Relaxed structures from a DFT study of these cases:
- an O vacancy with added F near the interface of amorphous SiO2 on amorphous InGaZnO4 (model 2)
- an O vacancy near the interface of amorphous SiO2 on amorphous InGaZnO4 (model 2)

They can include metastable forms and reference structures, such as a clean host or a free molecule. Learned potentials proposed many of the starting structures, and made any amorphous part.

A periodic cell (FGa20In20O149Si35Zn20, charge +1), relaxed in r2SCAN:
245
Lattice="11 0 0 0 11 0 0 0 26.7144" pbc="T T T"
In 10.99 8.993 0.038
In 8.45 5.773 0.132
O 3.501 8.999 0.128
Zn 9.037 1.121 0.243
O 7.002 1.429 0.204
Zn 10.749 3.462 0.611
O 7.247 3.949 0.582
O 6.744 6.89 0.748
O 6.789 9.458 0.902
Zn 5.9 0.15 1.016
O 9.751 10.497 0.987
Ga 2.536 10.473 1.093
Zn 2.646 7.514 1.227
O 9.713 7.743 1.242
Zn 2.362 2.507 1.746
O 3.964 6.214 1.687
O 4.216 0.001 1.788
O 9.551 2.374 1.788
O 1.425 9.13 1.799
O 1.033 4.033 2.008
O 1.619 0.807 2.143
O 9.109 5.293 2.12
In 8.489 9.195 2.251
Zn 10.567 0.69 2.449
Zn 10.709 6.546 2.36
In 7.911 3.41 2.606
In 5.729 6.636 2.584
O 1.489 6.806 2.943
O 3.537 3.299 2.978
In 2.847 5.22 3.191
O 6.602 1.982 3.364
O 7.474 7.626 3.454
Ga 4.55 10.242 3.47
O 8.938 10.79 3.53
Ga 1.621 8.568 3.637
O 6.76 5.056 3.654
O 3.521 8.736 3.711
In 0.066 3.592 3.792
Ga 8.495 5.969 3.848
O 6.354 10.174 3.752
Zn 4.825 2.38 4.037
O 0.165 1.62 4.247
Zn 1.913 0.806 4.258
Ga 7.363 0.642 4.416
O 9.154 4.055 4.415
O 4.436 6.247 4.423
O 10.065 6.74 4.428
O 3.848 0.615 4.487
O 0.908 9.996 4.614
Zn 10.077 0.087 5.15
O 1.539 4.63 5.076
Zn 6.873 8.668 5.111
Ga 5.732 5.143 5.336
Ga 3.711 7.706 5.458
O 8.616 1.335 5.641
O 4.571 3.637 5.609
O 1.784 7.769 5.551
O 5.015 9.014 5.965
Ga 2.763 3.609 6.129
In 0.242 6.334 6.12
O 6.639 6.742 6.138
O 8.291 9.571 6.093
O 6.15 0.972 6.24
O 2.365 1.791 6.299
In 9.018 3.241 6.412
O 7.039 4.237 6.421
In 4.279 0.081 6.515
Ga 1.081 9.477 6.463
O 10.976 10.97 6.93
O 9.545 5.316 7.13
O 3.962 6.682 7.052
Zn 7.826 0.396 7.276
Zn 6.12 2.702 7.259
Ga 7.726 5.805 7.335
O 2.676 9.886 7.272
Ga 0.878 1.484 7.416
O 10.871 3.019 7.415
O 10.856 8.324 7.449
Zn 5.551 7.766 7.495
Ga 9.04 8.85 7.568
O 2.785 4.115 7.889
O 8.021 2.282 8.128
O 1.055 6.116 8.202
Ga 2.95 5.942 8.365
O 8.203 7.418 8.369
O 4.397 0.636 8.596
Zn 10.962 4.527 8.639
O 8.355 10.145 8.771
Zn 3.312 2.509 8.861
O 5.386 3.09 9.004
O 1.636 1.447 9.102
O 7.155 5.281 9.088
O 5.392 8.745 9.069
Ga 0.637 7.831 9.237
In 3.517 9.738 9.185
O 2.549 7.785 9.591
Ga 8.581 2.732 9.798
Ga 8.686 6.206 9.833
Ga 5.613 4.675 9.919
O 4.09 5.742 9.855
O 0.473 9.594 10.03
Zn 9.826 10.614 9.982
O 9.472 4.416 10.146
O 9.935 1.543 10.181
O 10.318 7.077 10.277
In 7.031 9.003 10.268
In 5.259 1.372 10.417
Ga 0.668 2.044 10.521
O 3.667 2.663 10.845
O 1.039 3.858 10.842
O 7.338 2.192 11.096
Ga 3.636 7.134 11.145
O 3.46 10.62 11.079
O 7.851 7.17 11.195
O 6.072 10.655 11.317
O 8.716 9.786 11.5
Ga 2.749 3.974 11.639
In 1.526 10.158 11.738
O 5.862 4.786 11.765
Zn 10.588 4.744 11.883
O 5.237 7.897 11.892
O 0.872 1.145 12.099
In 9.627 7.994 12.247
O 2.928 5.744 12.268
O 2.652 8.325 12.339
In 7.642 0.44 12.405
Zn 6.893 3.431 12.644
In 6.631 6.472 12.765
In 4.375 9.699 12.768
O 10.722 6.336 12.913
Zn 1.43 7.062 13.17
O 0.202 9.165 13.275
O 2.643 3.449 13.415
O 6.216 1.868 13.486
O 8.076 4.759 13.526
O 10.351 3.44 13.569
O 2.334 10.601 13.833
In 1.028 2.114 13.891
O 8.084 7.664 13.854
O 8.82 0.634 13.986
O 5.581 10.514 14.225
In 3.451 5.114 14.279
Si 9.18 4.07 14.506
O 5.248 6.287 14.455
Si 1.034 9.919 14.479
Si 5.613 1.044 14.748
O 0.083 0.114 15.078
O 4.136 1.593 15.145
O 2.134 6.502 15.128
Si 9.451 10.964 15.266
O 8.336 3.045 15.436
Si 8.069 8.135 15.392
O 8.985 9.441 15.539
O 3.918 8.353 15.568
O 1.683 2.624 15.735
O 9.899 4.967 15.714
Si 5.187 7.354 15.707
O 1.305 8.907 15.704
O 6.515 8.228 15.862
Si 2.436 7.821 16.038
O 6.522 1.29 16.103
Si 3.212 2.459 16.119
O 4.02 3.992 16.195
Si 7.949 1.927 16.523
O 8.661 7.097 16.503
O 9.087 0.79 16.608
Si 9.574 5.892 16.95
O 4.822 6.403 16.978
Si 4.783 4.852 17.398
O 3.21 1.852 17.603
O 6.337 4.47 17.601
O 2.428 7.648 17.638
O 7.991 2.599 18.018
O 10.777 6.306 17.969
O 0.816 0.586 18.314
O 8.79 5.169 18.398
Si 7.52 4.009 18.591
Si 2.032 1.647 18.679
O 3.966 4.587 18.744
O 1.332 3.049 19.1
Si 2.638 7.961 19.194
O 9.951 9.569 19.182
Si 10.115 5.961 19.428
O 3.173 9.436 19.538
Si 10.925 10.869 19.485
O 2.894 1.066 19.922
O 3.637 6.919 19.871
F 1.224 7.699 19.881
O 7.181 4.031 20.139
O 9.974 0.959 20.238
Si 3.731 5.348 20.166
O 10.807 4.813 20.284
O 9.566 7.208 20.26
Si 1.111 3.819 20.501
Si 9.284 8.823 20.507
Si 2.629 10.604 20.543
O 1.035 10.395 20.58
O 2.379 4.769 20.816
O 7.698 8.91 20.884
O 5 5.172 21.104
Si 6.376 4.454 21.505
O 7.81 0.407 21.729
Si 9.433 0.424 21.685
O 0.948 2.74 21.683
O 9.852 9.799 21.726
O 3.232 10.601 22.006
Si 7.243 9.913 22.128
O 5.649 9.805 22.236
O 5.97 3.12 22.299
O 7.278 5.486 22.313
O 10.062 1.349 22.841
Si 4.46 10.559 23.035
Si 0.449 2.155 23.116
O 8.821 7.38 23.35
O 9.588 4.96 23.377
O 5.033 0.994 23.495
Si 8.25 5.87 23.557
O 7.858 9.7 23.618
Si 5.39 2.548 23.684
O 1.386 1.159 23.999
O 0.411 3.401 24.117
O 4.005 3.271 24.188
O 0.938 5.917 24.265
O 3.898 9.813 24.333
Si 8.873 8.657 24.355
Si 10.758 4.82 24.467
O 6.527 2.822 24.809
O 3.206 7.279 24.795
O 10.313 9.16 24.804
O 7.582 5.643 24.974
Si 2.046 6.303 25.385
Si 3.992 8.585 25.369
O 5.573 8.253 25.458
Si 1.211 1.218 25.633
Si 3.484 3.458 25.714
O 8.149 8.219 25.76
O 2.763 4.89 25.89
O 10.23 4.822 26.019
O 10.794 1.793 26.169
O 2.392 2.302 26.225
O 1.532 10.758 26.243
Si 6.393 2.892 26.43
Si 6.741 8.228 26.543
O 1.289 7.081 26.583
O 4.773 3.133 26.686

A periodic cell (FGa20In20O149Si35Zn20, net moment 1 μB), relaxed in r2SCAN:
245
Lattice="11 0 0 0 11 0 0 0 26.7144" pbc="T T T"
O 6.98 1.469 0.098
In 8.419 5.829 0.126
In 0.001 9.034 0.075
O 3.509 9.057 0.13
Zn 9.015 1.148 0.233
O 7.25 3.98 0.512
Zn 10.702 3.523 0.635
O 6.722 6.955 0.744
O 6.795 9.537 0.902
O 9.744 10.533 0.983
Zn 5.945 0.266 1.112
Ga 2.551 10.518 1.126
Zn 2.655 7.558 1.24
O 9.709 7.768 1.244
O 3.957 6.242 1.676
O 4.231 0.037 1.808
O 9.507 2.39 1.762
Zn 2.333 2.545 1.773
O 1.436 9.167 1.808
O 1.002 4.058 2.021
O 9.077 5.311 2.1
O 1.611 0.84 2.157
In 8.482 9.212 2.264
Zn 10.686 6.56 2.379
Zn 10.544 0.728 2.46
In 7.877 3.429 2.578
In 5.713 6.666 2.593
O 3.575 3.345 2.919
O 1.481 6.83 2.925
In 2.841 5.244 3.192
O 6.579 1.94 3.277
O 7.471 7.629 3.453
Ga 4.551 10.243 3.48
O 8.931 10.806 3.529
O 6.734 5.053 3.632
Ga 1.617 8.58 3.645
O 3.52 8.738 3.697
O 6.357 10.171 3.748
In 0.058 3.623 3.831
Ga 8.477 5.964 3.852
Zn 4.809 2.378 4.004
O 0.143 1.636 4.241
Zn 1.897 0.82 4.285
Ga 7.346 0.655 4.418
O 9.117 4.06 4.399
O 4.43 6.252 4.418
O 10.06 6.729 4.418
O 3.844 0.621 4.486
O 0.899 10.009 4.617
O 1.558 4.64 5.074
Zn 6.879 8.669 5.117
Zn 10.068 0.086 5.155
Ga 5.72 5.133 5.328
Ga 3.707 7.707 5.459
O 1.784 7.776 5.538
O 8.612 1.343 5.631
O 4.566 3.622 5.583
O 5.017 9.01 5.954
Ga 2.767 3.601 6.13
In 0.244 6.332 6.12
O 6.645 6.731 6.122
O 8.302 9.568 6.097
O 6.161 0.962 6.213
O 2.345 1.785 6.275
In 9.014 3.24 6.41
O 7.025 4.223 6.414
In 4.284 0.075 6.51
Ga 1.075 9.476 6.466
O 10.966 10.965 6.936
O 3.968 6.669 7.04
O 9.539 5.306 7.13
Zn 7.839 0.383 7.277
Zn 6.125 2.681 7.259
Ga 7.72 5.792 7.33
O 2.677 9.876 7.261
Ga 0.876 1.478 7.416
O 10.871 3.011 7.407
Zn 5.558 7.75 7.486
O 10.864 8.311 7.451
Ga 9.046 8.835 7.574
O 2.802 4.095 7.891
O 8.027 2.263 8.125
O 1.067 6.093 8.194
Ga 2.965 5.926 8.363
O 8.201 7.403 8.37
O 4.404 0.616 8.584
Zn 10.967 4.513 8.635
O 8.371 10.128 8.782
Zn 3.327 2.494 8.877
O 5.39 3.052 9.004
O 5.417 8.748 9.046
O 1.646 1.431 9.095
O 7.176 5.245 9.08
Ga 0.662 7.804 9.233
In 3.53 9.706 9.168
O 2.573 7.748 9.579
Ga 8.589 2.704 9.799
O 4.131 5.724 9.831
Ga 8.712 6.169 9.815
Ga 5.633 4.635 9.913
Zn 9.854 10.571 9.989
O 9.49 4.382 10.149
O 0.506 9.558 10.054
O 9.936 1.504 10.188
O 10.341 7.043 10.26
In 7.051 8.953 10.271
In 5.262 1.318 10.422
Ga 0.672 1.996 10.522
O 3.682 2.628 10.867
O 1.042 3.799 10.878
O 7.346 2.162 11.098
Ga 3.679 7.084 11.13
O 3.503 10.599 11.061
O 7.895 7.13 11.186
O 6.117 10.613 11.336
O 8.764 9.744 11.522
Ga 2.745 3.913 11.678
O 5.879 4.738 11.753
O 5.3 7.851 11.841
In 1.582 10.116 11.752
Zn 10.593 4.7 11.895
O 0.882 1.087 12.099
In 9.678 7.945 12.235
O 2.949 5.698 12.256
O 2.724 8.282 12.326
In 7.707 0.426 12.383
Zn 6.865 3.372 12.661
In 6.686 6.415 12.74
In 4.451 9.652 12.719
O 10.778 6.293 12.898
Zn 1.454 7.078 13.184
O 0.309 9.045 13.349
O 6.21 1.793 13.5
O 2.604 3.424 13.469
O 8.046 4.71 13.543
O 10.326 3.429 13.611
O 8.184 7.57 13.846
O 2.415 10.545 13.817
O 8.947 0.739 13.911
In 0.968 2.087 13.877
O 5.576 10.43 14.25
In 3.447 5.12 14.265
O 5.269 6.261 14.368
Si 9.147 4.048 14.548
Si 1.135 9.876 14.506
Si 5.623 0.956 14.762
O 0.147 0.068 15.041
O 4.171 1.534 15.229
O 2.193 6.528 15.2
Si 9.513 10.996 15.187
Si 8.192 8.107 15.36
O 8.959 9.507 15.395
O 8.272 3.031 15.471
O 9.838 4.971 15.741
Si 5.321 7.23 15.689
O 4.077 8.268 15.665
O 1.622 2.406 15.759
O 1.471 8.963 15.8
O 6.648 8.091 15.858
O 6.581 1.134 16.086
Si 3.159 2.388 16.117
Si 2.567 7.831 16.102
O 3.816 3.973 16.174
Si 7.96 1.853 16.521
O 8.948 7.251 16.519
O 9.178 0.798 16.553
O 5.096 6.145 16.873
Si 9.321 5.789 17.011
Si 4.584 4.737 17.423
O 3.203 1.94 17.673
O 2.62 7.712 17.732
O 5.812 3.859 17.93
O 8.145 5.095 17.878
O 7.928 2.452 18.037
O 10.484 6.014 18.21
O 0.795 0.719 18.334
Si 7.311 3.85 18.521
F 5.096 7.997 18.632
Si 2.017 1.748 18.733
O 3.582 4.972 18.654
Si 3.564 8.122 18.986
O 1.361 3.162 19.214
O 9.895 9.706 19.238
O 3.423 9.626 19.496
Si 10.963 10.939 19.495
Si 10.524 6.173 19.767
O 2.809 1.144 20.012
O 7.314 4.01 20.128
Si 3.698 5.514 20.183
O 3.212 7.063 20.167
O 10.125 1.056 20.342
O 1.107 10.226 20.418
O 9.977 7.436 20.509
Si 2.669 10.62 20.52
O 0.157 5.023 20.609
Si 9.388 8.992 20.633
Si 1.329 3.825 20.681
O 5.194 5.425 20.73
O 7.808 8.951 20.988
O 2.674 4.625 21.055
Si 6.422 4.582 21.373
O 7.861 0.48 21.731
Si 9.484 0.558 21.757
O 1.032 2.719 21.783
O 9.958 9.957 21.83
O 3.21 10.558 22.009
O 5.79 3.369 22.222
O 7.324 5.571 22.247
O 5.686 9.892 22.24
Si 7.283 9.999 22.176
O 10.034 1.503 22.93
Si 4.464 10.642 23.011
Si 0.465 2.226 23.218
O 4.985 1.133 23.321
O 9.607 5.039 23.374
O 8.817 7.459 23.355
Si 8.252 5.938 23.537
Si 5.307 2.685 23.599
O 7.893 9.798 23.662
O 1.382 1.199 24.06
O 3.92 3.338 24.167
O 0.459 3.509 24.161
O 0.935 6.023 24.255
Si 8.884 8.716 24.389
O 3.961 9.946 24.36
Si 10.766 4.917 24.486
O 6.471 2.902 24.712
O 3.205 7.391 24.761
O 10.331 9.197 24.829
O 7.568 5.698 24.939
Si 2.058 6.403 25.368
O 5.583 8.324 25.447
Si 4.006 8.68 25.369
Si 1.209 1.272 25.694
Si 3.457 3.535 25.712
O 8.144 8.265 25.772
O 2.765 4.986 25.868
O 10.223 4.907 26.025
O 10.78 1.851 26.173
O 2.374 2.385 26.25
Si 6.383 2.943 26.347
O 1.543 10.813 26.28
O 4.773 3.203 26.633
O 1.305 7.165 26.571
Si 6.731 8.304 26.557

A periodic cell (FGa20In20O149Si35Zn20, net moment 1 μB), relaxed in r2SCAN:
245
Lattice="11 0 0 0 11 0 0 0 26.7144" pbc="T T T"
O 7.007 1.482 0.148
In 8.406 5.867 0.129
In 0.014 9.034 0.069
Zn 9.021 1.138 0.233
O 3.494 9.059 0.151
O 7.234 4.004 0.514
Zn 10.693 3.527 0.623
O 6.704 7.008 0.746
O 6.824 9.598 0.945
O 9.765 10.529 0.993
Ga 2.562 10.53 1.122
O 9.717 7.756 1.236
Zn 2.656 7.566 1.259
Zn 6.052 0.372 1.376
O 3.95 6.237 1.68
O 4.241 0.032 1.824
O 9.515 2.395 1.772
Zn 2.33 2.55 1.751
O 1.435 9.18 1.815
O 0.997 4.063 2.017
O 9.062 5.312 2.099
O 1.616 0.847 2.157
In 8.504 9.192 2.267
Zn 10.553 0.722 2.45
Zn 10.687 6.536 2.367
In 7.864 3.421 2.558
In 5.71 6.653 2.588
O 3.573 3.338 2.908
O 1.473 6.827 2.926
O 6.555 1.864 3.19
In 2.832 5.236 3.187
O 7.467 7.614 3.461
Ga 4.519 10.222 3.483
O 8.913 10.793 3.532
O 6.722 5.03 3.627
Ga 1.597 8.575 3.646
O 3.501 8.718 3.709
In 0.041 3.612 3.813
O 6.329 10.161 3.754
Ga 8.471 5.95 3.851
Zn 4.793 2.357 3.991
O 0.133 1.628 4.236
Zn 1.889 0.817 4.279
Ga 7.332 0.632 4.424
O 9.101 4.047 4.391
O 4.424 6.242 4.418
O 10.056 6.713 4.415
O 3.831 0.61 4.493
O 0.884 10.004 4.619
Zn 10.061 0.088 5.146
O 1.547 4.627 5.066
Zn 6.865 8.651 5.117
Ga 5.709 5.122 5.325
Ga 3.694 7.694 5.46
O 1.77 7.769 5.544
O 8.598 1.345 5.617
O 4.56 3.603 5.569
O 5.005 8.999 5.962
Ga 2.759 3.592 6.121
In 0.236 6.32 6.116
O 6.633 6.721 6.125
O 8.278 9.566 6.1
O 6.153 0.96 6.196
O 2.332 1.78 6.275
In 9.007 3.238 6.407
O 7.013 4.215 6.416
In 4.278 0.064 6.508
Ga 1.06 9.47 6.466
O 10.949 10.961 6.934
O 3.96 6.655 7.036
O 9.526 5.3 7.129
Zn 7.836 0.378 7.269
Zn 6.119 2.672 7.261
Ga 7.707 5.785 7.334
O 2.662 9.877 7.26
Ga 0.865 1.471 7.415
O 10.86 3.005 7.41
O 10.848 8.304 7.446
Zn 5.544 7.74 7.493
Ga 9.031 8.828 7.571
O 2.804 4.087 7.883
O 8.025 2.252 8.122
O 1.056 6.081 8.189
Ga 2.957 5.918 8.361
O 8.182 7.399 8.373
O 4.405 0.608 8.577
Zn 10.954 4.508 8.637
O 8.361 10.124 8.779
Zn 3.325 2.481 8.862
O 5.396 3.044 9.009
O 1.639 1.424 9.092
O 7.171 5.236 9.088
O 5.396 8.72 9.068
Ga 0.652 7.798 9.224
In 3.516 9.702 9.164
O 2.566 7.733 9.559
Ga 8.586 2.696 9.796
O 4.136 5.719 9.824
Ga 8.701 6.168 9.821
Ga 5.633 4.625 9.929
O 0.509 9.56 10.03
Zn 9.851 10.564 9.978
O 9.482 4.377 10.149
O 9.934 1.497 10.194
O 10.327 7.051 10.254
In 7.048 8.951 10.268
In 5.256 1.312 10.423
Ga 0.671 1.989 10.524
O 3.672 2.62 10.847
O 1.03 3.796 10.874
O 7.346 2.165 11.101
Ga 3.685 7.085 11.112
O 3.498 10.599 11.055
O 7.88 7.124 11.193
O 6.112 10.609 11.338
O 8.758 9.742 11.512
Ga 2.74 3.909 11.652
In 1.572 10.112 11.739
O 5.871 4.734 11.777
Zn 10.571 4.686 11.898
O 5.286 7.838 11.878
O 0.895 1.089 12.107
O 2.952 5.692 12.234
In 9.66 7.947 12.241
O 2.704 8.275 12.289
In 7.706 0.425 12.38
Zn 6.895 3.377 12.672
In 4.436 9.655 12.721
In 6.682 6.415 12.766
O 10.755 6.29 12.885
Zn 1.453 7.035 13.115
O 0.295 9.062 13.323
O 2.635 3.409 13.44
O 6.222 1.795 13.498
O 10.338 3.448 13.623
O 8.059 4.721 13.563
O 2.434 10.507 13.816
O 8.963 0.717 13.9
In 0.977 2.106 13.879
O 8.156 7.585 13.857
In 3.499 5.094 14.223
O 5.557 10.439 14.252
O 5.294 6.243 14.451
Si 1.134 9.863 14.488
Si 9.171 4.078 14.576
Si 5.629 0.964 14.762
O 0.171 0.069 15.038
O 2.184 6.492 15.086
O 4.185 1.559 15.237
Si 9.533 10.981 15.178
Si 8.168 8.116 15.375
O 8.992 9.487 15.4
O 8.308 3.038 15.485
O 1.65 2.484 15.743
Si 5.314 7.255 15.741
O 4.032 8.248 15.7
O 9.868 5.005 15.757
O 1.438 8.921 15.778
O 6.613 8.165 15.86
Si 2.516 7.763 16.021
O 6.602 1.134 16.074
Si 3.184 2.435 16.118
O 3.898 4.008 16.166
O 9.197 0.783 16.54
Si 7.985 1.845 16.515
O 8.859 7.226 16.536
O 5.105 6.25 17.009
Si 9.391 5.819 17.058
Si 4.668 4.757 17.428
O 2.491 7.479 17.64
O 3.189 1.977 17.667
O 5.933 3.917 17.893
O 7.962 2.406 18.039
O 8.293 5.05 17.963
O 10.573 6.181 18.163
O 0.756 0.781 18.378
Si 7.412 3.823 18.546
Si 2.017 1.782 18.745
O 3.643 4.848 18.662
Si 2.705 7.947 19.132
O 9.865 9.765 19.247
O 1.386 3.19 19.251
O 3.049 9.458 19.441
Si 10.864 0.046 19.529
Si 10.757 6.474 19.715
F 1.097 7.607 19.711
O 2.871 1.096 19.951
O 3.489 6.988 20.107
O 7.384 3.887 20.157
Si 3.818 5.398 20.173
O 9.975 1.142 20.339
O 0.262 5.205 20.531
O 9.76 7.458 20.476
O 0.986 10.421 20.546
Si 2.575 10.625 20.518
Si 9.292 9.028 20.62
Si 1.315 3.937 20.68
O 5.302 5.316 20.711
O 7.71 9.049 20.976
O 2.732 4.623 21.069
Si 6.51 4.484 21.393
O 7.774 0.554 21.814
Si 9.397 0.62 21.777
O 0.965 2.837 21.785
O 9.852 10.012 21.821
O 3.213 10.484 21.952
O 5.833 3.297 22.242
Si 7.242 10.045 22.221
O 7.362 5.506 22.266
O 5.655 9.885 22.313
O 10.008 1.549 22.935
Si 4.407 10.627 23.027
Si 0.438 2.276 23.213
O 4.887 1.128 23.341
O 9.648 5.086 23.392
O 8.771 7.484 23.355
Si 8.269 5.943 23.543
Si 5.302 2.659 23.619
O 7.881 9.829 23.694
O 1.362 1.225 24.033
O 3.94 3.371 24.179
O 0.453 3.519 24.21
O 0.977 6.028 24.271
Si 8.868 8.732 24.399
O 3.855 9.936 24.357
Si 10.788 4.946 24.513
O 6.469 2.848 24.732
O 3.255 7.368 24.803
O 10.329 9.186 24.827
O 7.581 5.695 24.944
Si 2.088 6.399 25.397
Si 4.001 8.699 25.39
O 5.594 8.436 25.465
Si 1.206 1.277 25.674
Si 3.468 3.534 25.725
O 8.141 8.292 25.794
O 2.773 4.978 25.909
O 10.233 4.945 26.049
O 10.779 1.847 26.178
O 2.376 2.382 26.24
O 1.547 10.822 26.269
Si 6.388 2.931 26.366
O 4.776 3.186 26.65
O 1.317 7.171 26.582
Si 6.732 8.38 26.586

A periodic cell (FGa20In20O149Si35Zn20, net moment 1 μB), relaxed in r2SCAN:
245
Lattice="11 0 0 0 11 0 0 0 26.7144" pbc="T T T"
O 6.975 1.453 0.108
In 8.386 5.778 0.084
In 10.998 9.042 0.093
Zn 9.017 1.166 0.233
O 3.527 9.064 0.154
O 7.247 3.948 0.524
Zn 10.714 3.53 0.625
O 6.708 6.91 0.754
O 6.792 9.491 0.909
Zn 5.896 0.187 0.972
O 9.737 10.558 0.999
Ga 2.552 10.525 1.129
Zn 2.665 7.566 1.241
O 9.736 7.827 1.323
Zn 2.347 2.556 1.736
O 3.956 6.244 1.693
O 4.238 0.056 1.804
O 9.526 2.412 1.789
O 1.451 9.177 1.827
O 1.01 4.078 2.024
O 9.07 5.332 2.09
O 1.626 0.853 2.176
In 8.48 9.24 2.277
Zn 10.7 6.562 2.369
Zn 10.556 0.736 2.455
In 7.883 3.441 2.584
In 5.715 6.666 2.601
O 1.485 6.835 2.947
O 3.534 3.332 2.965
In 2.834 5.247 3.193
O 6.596 1.996 3.356
O 7.464 7.642 3.463
Ga 4.568 10.264 3.471
O 8.934 10.826 3.547
O 6.744 5.067 3.642
Ga 1.629 8.588 3.65
O 3.536 8.757 3.715
In 0.053 3.614 3.805
Ga 8.484 5.984 3.837
O 6.368 10.187 3.766
Zn 4.811 2.394 4.019
Zn 1.913 0.832 4.276
O 0.153 1.642 4.256
Ga 7.356 0.673 4.436
O 9.135 4.071 4.403
O 4.432 6.258 4.421
O 10.062 6.732 4.431
O 3.859 0.626 4.496
O 0.914 10.014 4.625
O 1.536 4.643 5.081
Zn 6.883 8.681 5.123
Zn 10.08 0.094 5.157
Ga 5.724 5.14 5.332
Ga 3.716 7.716 5.461
O 1.789 7.777 5.549
O 4.56 3.642 5.595
O 8.627 1.348 5.654
O 5.029 9.012 5.974
Ga 2.759 3.616 6.132
In 0.242 6.332 6.125
O 6.644 6.731 6.125
O 8.308 9.571 6.102
O 6.172 0.964 6.232
O 2.353 1.799 6.277
In 9.029 3.249 6.415
O 7.034 4.223 6.407
In 4.3 0.071 6.514
Ga 1.083 9.48 6.467
O 10.976 10.969 6.937
O 3.974 6.671 7.033
O 9.546 5.308 7.125
Zn 7.856 0.389 7.292
Zn 6.144 2.685 7.266
Ga 7.728 5.792 7.322
O 2.686 9.883 7.263
Ga 0.883 1.483 7.41
O 10.883 3.02 7.418
O 10.864 8.317 7.445
Zn 5.566 7.743 7.496
Ga 9.044 8.836 7.58
O 2.799 4.109 7.894
O 8.035 2.272 8.13
O 1.062 6.092 8.181
Ga 2.965 5.946 8.36
O 8.195 7.401 8.357
O 4.419 0.611 8.587
Zn 0 4.5 8.676
O 8.366 10.124 8.787
Zn 3.336 2.497 8.861
O 5.393 3.056 9
O 1.663 1.426 9.082
O 7.179 5.242 9.066
O 5.411 8.729 9.061
Ga 0.656 7.81 9.225
In 3.534 9.708 9.171
O 2.567 7.744 9.548
Ga 8.59 2.697 9.809
O 4.154 5.746 9.809
Ga 8.705 6.169 9.812
Ga 5.642 4.638 9.912
O 0.495 9.566 10.038
Zn 9.832 10.571 10.016
O 9.482 4.38 10.148
O 9.95 1.504 10.163
O 10.324 7.058 10.234
In 7.035 8.947 10.295
In 5.264 1.329 10.431
Ga 0.684 1.988 10.507
O 3.676 2.63 10.845
O 1.033 3.808 10.82
O 7.344 2.148 11.096
Ga 3.693 7.078 11.126
O 3.494 10.589 11.059
O 7.879 7.122 11.176
O 6.098 10.616 11.321
O 8.736 9.736 11.522
Ga 2.729 3.91 11.651
O 5.894 4.734 11.743
In 1.568 10.109 11.74
Zn 10.572 4.672 11.905
O 5.298 7.852 11.87
O 0.897 1.092 12.084
O 2.974 5.683 12.228
In 9.663 7.942 12.242
O 2.706 8.266 12.278
In 7.648 0.402 12.431
Zn 6.901 3.38 12.666
O 10.779 6.294 12.849
In 6.694 6.404 12.762
In 4.402 9.636 12.755
Zn 1.459 7.053 13.174
O 0.31 9.047 13.319
O 2.577 3.416 13.424
O 6.184 1.813 13.475
O 8.074 4.731 13.505
O 10.328 3.455 13.589
O 9.008 0.725 13.843
O 8.18 7.574 13.829
O 2.433 10.506 13.79
In 0.937 2.092 13.87
In 3.463 5.08 14.245
O 5.579 10.462 14.211
O 5.308 6.173 14.407
Si 1.143 9.858 14.491
Si 9.154 4.077 14.554
Si 5.601 0.984 14.753
O 0.166 0.057 15.018
O 2.185 6.516 15.079
O 4.153 1.567 15.215
Si 9.524 10.991 15.153
O 8.947 9.511 15.342
O 8.256 3.006 15.382
Si 8.206 8.092 15.361
O 4.081 8.222 15.556
O 1.606 2.435 15.723
Si 5.332 7.196 15.698
O 9.821 4.967 15.756
O 6.649 8.079 15.835
O 1.489 8.935 15.767
Si 2.577 7.782 16.029
O 6.582 1.136 16.05
Si 3.134 2.414 16.118
O 3.79 4.009 16.152
O 9.181 0.809 16.498
Si 7.963 1.865 16.482
O 8.979 7.246 16.486
O 5.085 6.195 16.949
Si 9.318 5.785 17.067
Si 4.568 4.746 17.431
O 2.683 7.546 17.614
O 3.163 1.959 17.655
O 7.993 5.107 17.73
O 5.773 3.804 17.865
O 7.939 2.469 17.981
O 10.369 5.952 18.296
O 0.776 0.751 18.412
Si 7.277 3.854 18.465
O 3.571 4.915 18.661
Si 2.029 1.764 18.78
Si 2.579 8.036 19.143
O 1.387 3.165 19.267
O 9.884 9.769 19.311
F 1.035 8.023 19.434
O 3.165 9.504 19.462
Si 10.903 0.023 19.588
Si 10.046 5.942 19.928
O 2.93 1.113 19.964
O 7.256 3.938 20.075
Si 3.717 5.468 20.184
O 3.274 7.012 20.155
O 10.002 1.126 20.389
Si 2.64 10.633 20.526
O 9.86 7.435 20.581
O 1.045 10.474 20.615
Si 1.317 3.9 20.71
O 0.252 5.114 20.657
O 5.226 5.421 20.704
Si 9.374 8.969 20.672
O 7.773 9.014 21.02
O 2.75 4.562 21.091
Si 6.427 4.546 21.336
Si 9.44 0.583 21.82
O 1.046 2.741 21.801
O 7.816 0.524 21.885
O 9.894 9.983 21.888
O 3.247 10.517 21.988
O 5.78 3.356 22.22
O 7.338 5.51 22.232
Si 7.286 10.005 22.242
O 5.693 9.875 22.33
O 10.043 1.517 22.987
Si 4.454 10.634 23.029
Si 0.481 2.239 23.215
O 4.935 1.137 23.354
O 9.601 4.989 23.401
O 8.813 7.409 23.392
Si 8.243 5.888 23.522
Si 5.291 2.684 23.59
O 7.874 9.751 23.741
O 1.395 1.205 24.075
O 3.919 3.36 24.184
O 0.488 3.499 24.209
O 0.924 6.027 24.287
Si 8.885 8.667 24.411
O 3.934 9.954 24.392
Si 10.771 4.902 24.492
O 6.452 2.881 24.72
O 3.197 7.388 24.801
O 7.529 5.638 24.919
O 10.326 9.159 24.866
Si 2.046 6.4 25.394
Si 4.005 8.682 25.379
O 5.582 8.315 25.461
Si 1.209 1.275 25.695
Si 3.454 3.541 25.72
O 8.165 8.177 25.812
O 2.755 4.985 25.908
O 10.22 4.909 26.04
O 10.786 1.85 26.207
O 2.376 2.385 26.28
Si 6.368 2.925 26.346
O 1.534 10.817 26.299
O 1.299 7.16 26.608
Si 6.736 8.254 26.559
O 4.764 3.197 26.656
